Relaxed crystal structures

Pt2Te (P63/mmc), relaxed in r2SCAN:
{"group": "P6_3/mmc", "cell": {"a": 3.91, "c": 8.866}, "sites": [["Pt", "4f", "1/3", "2/3", 0.0841], ["Te", "2b", 0, 0, 0.25]]}

LaPt2 (Cmmm), relaxed in r2SCAN:
{"group": "Cmmm", "cell": {"a": 4.236, "b": 8.204, "c": 3.96}, "sites": [["La", "2a", 0, 0, 0], ["Pt", "4j", 0, 0.3422, 0.5]]}

YPt2 (Imma), relaxed in r2SCAN:
{"group": "Imma", "cell": {"a": 4.152, "b": 7.04, "c": 8.219}, "sites": [["Y", "4e", 0, 0.25, 0.5531], ["Pt", "8h", 0, 0.0384, 0.1542]]}
